Relaxed structures from a DFT study of the reaction As2(g) → As2* (adsorption of a growth species) on clean GaAs(001)-β2(2×4)

They can include metastable forms and reference structures, such as a clean host or a free molecule. Learned potentials proposed many of the starting structures, and made any amorphous part.

A slab (As58Ga44H24), relaxed in r2SCAN+rVV10 with the first 56 atoms held:
126
Lattice="15.9741 0 0 0 15.9741 0 0 0 25" pbc="T T F"
H 0.833 0 6
H 3.16 0 6
H 7.154 0 6
H 8.82 0 6
H 11.147 0 6
H 15.141 0 6
H 3.16 3.994 6
H 4.827 3.994 6
H 7.154 3.994 6
H 11.147 3.994 6
H 12.814 3.994 6
H 15.141 3.994 6
H 0.833 7.987 6
H 3.16 7.987 6
H 7.154 7.987 6
H 8.82 7.987 6
H 11.147 7.987 6
H 15.141 7.987 6
H 3.16 11.981 6
H 4.827 11.981 6
H 7.154 11.981 6
H 11.147 11.981 6
H 12.814 11.981 6
H 15.141 11.981 6
As 1.997 0 6.994
As 5.99 0 6.994
As 9.984 0 6.994
As 13.977 0 6.994
As 1.997 3.994 6.994
As 5.99 3.994 6.994
As 9.984 3.994 6.994
As 13.977 3.994 6.994
As 1.997 7.987 6.994
As 5.99 7.987 6.994
As 9.984 7.987 6.994
As 13.977 7.987 6.994
As 1.997 11.981 6.994
As 5.99 11.981 6.994
As 9.984 11.981 6.994
As 13.977 11.981 6.994
Ga 1.997 1.997 8.406
Ga 5.99 1.997 8.406
Ga 9.984 1.997 8.406
Ga 13.977 1.997 8.406
Ga 1.997 5.99 8.406
Ga 5.99 5.99 8.406
Ga 9.984 5.99 8.406
Ga 13.977 5.99 8.406
Ga 1.997 9.984 8.406
Ga 5.99 9.984 8.406
Ga 9.984 9.984 8.406
Ga 13.977 9.984 8.406
Ga 1.997 13.977 8.406
Ga 5.99 13.977 8.406
Ga 9.984 13.977 8.406
Ga 13.977 13.977 8.406
As 4.013 2.002 9.806
As 11.972 1.961 9.759
As 0.047 2.072 9.758
As 8.003 2.081 9.807
As 8.006 5.939 9.826
As 4.017 5.978 9.813
As 11.973 9.945 9.766
As 4.014 9.996 9.809
As 0.046 10.064 9.759
As 8.003 10.062 9.807
As 7.999 13.89 9.811
As 4.013 13.966 9.811
As 15.954 5.949 9.894
As 12.053 5.98 9.894
As 15.954 13.939 9.895
As 12.049 13.981 9.896
Ga 8.098 8.019 11.123
Ga 8.056 15.972 11.072
Ga 12.329 0.072 11.227
Ga 15.782 0.102 11.16
Ga 4.087 7.99 11.155
Ga 12.335 8.037 11.224
Ga 15.775 8.09 11.154
Ga 4.076 15.972 11.16
Ga 12.204 3.884 11.267
Ga 15.912 3.917 11.345
Ga 4.095 3.985 11.283
Ga 8.05 4.005 11.345
Ga 12.175 11.887 11.271
Ga 15.9 11.91 11.348
Ga 4.087 11.981 11.289
Ga 8.058 11.964 11.356
As 10.149 0.01 12.419
As 1.946 7.987 12.429
As 10.199 8.006 12.443
As 1.948 0.007 12.452
As 6.089 7.997 12.494
As 6.086 15.97 12.467
As 10.082 11.971 12.735
As 14.075 0.73 12.814
As 14.034 3.269 12.812
As 2.083 3.977 12.754
As 6.053 3.979 12.839
As 10.087 3.973 12.77
As 14.075 8.724 12.814
As 14.019 11.262 12.809
As 2.072 11.982 12.759
As 6.049 11.989 12.847
Ga 2.678 1.844 13.823
Ga 9.459 1.842 13.817
Ga 2.638 6.127 13.793
Ga 9.512 6.13 13.784
Ga 2.591 9.833 13.823
Ga 2.667 14.127 13.81
Ga 9.504 14.107 13.783
Ga 10.013 9.851 14.033
Ga 6.076 1.783 14.11
Ga 6.022 6.169 14.095
Ga 5.854 9.817 14.105
Ga 6.078 14.182 14.111
As 7.984 9.125 15.239
As 4.129 1.248 15.616
As 8.025 1.232 15.62
As 4.073 6.714 15.604
As 7.997 6.664 15.574
As 4 9.223 15.646
As 4.124 14.715 15.606
As 8.049 14.694 15.592
As 11.207 10.138 16.159
As 9.268 9.763 17.252

A slab (As58Ga44H24), relaxed in r2SCAN+rVV10 with the first 56 atoms held:
126
Lattice="15.9741 0 0 0 15.9741 0 0 0 25" pbc="T T F"
H 0.833 0 6
H 3.16 0 6
H 7.154 0 6
H 8.82 0 6
H 11.147 0 6
H 15.141 0 6
H 3.16 3.994 6
H 4.827 3.994 6
H 7.154 3.994 6
H 11.147 3.994 6
H 12.814 3.994 6
H 15.141 3.994 6
H 0.833 7.987 6
H 3.16 7.987 6
H 7.154 7.987 6
H 8.82 7.987 6
H 11.147 7.987 6
H 15.141 7.987 6
H 3.16 11.981 6
H 4.827 11.981 6
H 7.154 11.981 6
H 11.147 11.981 6
H 12.814 11.981 6
H 15.141 11.981 6
As 1.997 0 6.994
As 5.99 0 6.994
As 9.984 0 6.994
As 13.977 0 6.994
As 1.997 3.994 6.994
As 5.99 3.994 6.994
As 9.984 3.994 6.994
As 13.977 3.994 6.994
As 1.997 7.987 6.994
As 5.99 7.987 6.994
As 9.984 7.987 6.994
As 13.977 7.987 6.994
As 1.997 11.981 6.994
As 5.99 11.981 6.994
As 9.984 11.981 6.994
As 13.977 11.981 6.994
Ga 1.997 1.997 8.406
Ga 5.99 1.997 8.406
Ga 9.984 1.997 8.406
Ga 13.977 1.997 8.406
Ga 1.997 5.99 8.406
Ga 5.99 5.99 8.406
Ga 9.984 5.99 8.406
Ga 13.977 5.99 8.406
Ga 1.997 9.984 8.406
Ga 5.99 9.984 8.406
Ga 9.984 9.984 8.406
Ga 13.977 9.984 8.406
Ga 1.997 13.977 8.406
Ga 5.99 13.977 8.406
Ga 9.984 13.977 8.406
Ga 13.977 13.977 8.406
As 11.974 10.009 9.734
As 4.021 2.014 9.818
As 11.979 1.972 9.756
As 0.053 2.069 9.766
As 8.008 2.067 9.794
As 7.994 5.891 9.775
As 4.017 5.987 9.827
As 0.03 10.022 9.822
As 4.013 9.984 9.829
As 7.995 10.107 9.766
As 8.011 13.889 9.81
As 4.015 13.968 9.812
As 15.949 5.931 9.931
As 12.048 5.975 9.886
As 15.958 13.919 9.909
As 12.052 14.009 9.887
Ga 8.004 8.006 10.951
Ga 12.156 8.077 11.145
Ga 8.071 15.968 11.064
Ga 4.093 0.001 11.164
Ga 12.339 0.089 11.227
Ga 15.799 0.093 11.173
Ga 4.077 7.98 11.205
Ga 12.208 3.879 11.283
Ga 4.139 4 11.306
Ga 8.085 3.981 11.319
Ga 15.838 8.035 11.266
Ga 12.146 11.939 11.268
Ga 4.118 11.982 11.296
Ga 15.942 3.899 11.382
Ga 15.927 11.892 11.392
Ga 8.094 11.975 11.367
As 10.006 8.055 12.251
As 10.164 0.008 12.411
As 1.968 0.005 12.465
As 6.11 0.009 12.466
As 6.145 8.036 12.452
As 1.976 7.975 12.591
As 10.095 3.963 12.73
As 14.087 0.727 12.82
As 14.048 3.265 12.831
As 2.141 3.989 12.799
As 6.14 3.993 12.847
As 13.836 8.815 12.785
As 13.977 11.332 12.83
As 10.126 11.949 12.763
As 2.117 11.963 12.8
As 6.093 11.996 12.83
Ga 9.875 6.185 13.739
Ga 2.727 1.838 13.832
Ga 9.507 1.843 13.818
Ga 2.708 14.127 13.82
Ga 9.543 14.099 13.779
Ga 2.851 6.101 13.858
Ga 2.785 9.851 13.882
Ga 6.331 6.223 14.039
Ga 10.042 9.77 14.007
Ga 6.13 1.791 14.116
Ga 6.238 9.827 14.102
Ga 6.123 14.181 14.093
As 12.163 8.841 15.075
As 4.18 1.246 15.62
As 8.074 1.228 15.621
As 4.4 6.735 15.599
As 4.305 9.243 15.614
As 8.201 9.508 15.571
As 4.177 14.713 15.604
As 8.086 14.691 15.585
As 8.391 7.061 15.732
As 11.04 6.855 15.805
